Relaxed structures: F-43m YPtSb(110) on Pa-3 SrN2O6(110)

3 cells of YPtSb(110) on 1 of SrN2O6(110), with [1-1-2] along [001]; the film is strained by −4.4% and −4.4% in the plane and +4.1% along its normal. The learned potential PET-MAD placed the film on the substrate, for up to three pairs of terminations. DFT then relaxed up to 6 Å on each side of the interface, with the rest of the substrate held and the rest of the film rigid, and the same atoms of each slab alone.

The strained slab of F-43m YPtSb(110) alone (30 Pt, 30 Sb and 30 Y atoms), relaxed in r2SCAN+rVV10:
90
Lattice="7.684 0 0 0 10.8668 0 0 0 35.84" pbc="T T F"
Sb 4.582 3.326 6.878
Sb 2.021 6.948 6.878
Sb 7.143 10.571 6.878
Y 1.944 1.463 7.064
Y 7.066 5.085 7.064
Y 4.505 8.707 7.064
Pt 4.575 0.606 7.269
Pt 2.014 4.229 7.269
Pt 7.137 7.851 7.269
Pt 0.75 0.623 9.475
Y 5.785 1.465 9.467
Sb 0.696 3.299 9.463
Pt 5.872 4.245 9.475
Y 3.224 5.087 9.467
Sb 5.819 6.922 9.463
Pt 3.311 7.867 9.475
Y 0.662 8.71 9.467
Sb 3.257 10.544 9.463
Pt 4.555 0.595 11.879
Y 1.937 1.46 11.881
Sb 4.558 3.313 11.881
Pt 1.994 4.217 11.879
Y 7.06 5.083 11.881
Sb 1.996 6.936 11.881
Pt 7.116 7.84 11.879
Y 4.498 8.705 11.881
Sb 7.119 10.558 11.881
Pt 0.713 0.595 14.296
Y 5.779 1.46 14.298
Sb 0.716 3.313 14.297
Pt 5.836 4.217 14.296
Y 3.218 5.083 14.298
Sb 5.838 6.936 14.297
Pt 3.274 7.84 14.296
Y 0.656 8.705 14.298
Sb 3.277 10.558 14.297
Pt 4.555 0.595 16.713
Y 1.937 1.46 16.714
Sb 4.558 3.313 16.714
Pt 1.994 4.217 16.713
Y 7.06 5.083 16.714
Sb 1.996 6.936 16.714
Pt 7.116 7.84 16.713
Y 4.498 8.705 16.714
Sb 7.119 10.558 16.714
Pt 0.713 0.595 19.13
Y 5.779 1.46 19.131
Sb 0.716 3.313 19.131
Pt 5.836 4.217 19.13
Y 3.218 5.083 19.131
Sb 5.838 6.936 19.131
Pt 3.274 7.84 19.13
Y 0.656 8.705 19.131
Sb 3.277 10.558 19.131
Pt 4.555 0.595 21.546
Y 1.937 1.46 21.548
Sb 4.558 3.313 21.547
Pt 1.994 4.217 21.546
Y 7.06 5.083 21.548
Sb 1.996 6.936 21.547
Pt 7.116 7.84 21.546
Y 4.498 8.705 21.548
Sb 7.119 10.558 21.547
Pt 0.713 0.595 23.963
Y 5.779 1.46 23.964
Sb 0.716 3.313 23.964
Pt 5.836 4.217 23.963
Y 3.218 5.083 23.964
Sb 5.838 6.936 23.964
Pt 3.274 7.84 23.963
Y 0.656 8.705 23.964
Sb 3.277 10.558 23.964
Pt 4.583 0.613 26.397
Y 1.952 1.47 26.357
Sb 4.552 3.308 26.371
Pt 2.022 4.236 26.397
Y 7.075 5.092 26.357
Sb 1.99 6.931 26.371
Pt 7.144 7.858 26.397
Y 4.514 8.714 26.357
Sb 7.113 10.553 26.371
Pt 0.756 0.625 28.615
Pt 5.878 4.247 28.615
Pt 3.317 7.869 28.615
Y 5.776 1.455 28.819
Y 3.214 5.077 28.819
Y 0.653 8.7 28.819
Sb 0.717 3.314 28.916
Sb 5.84 6.936 28.916
Sb 3.278 10.558 28.916
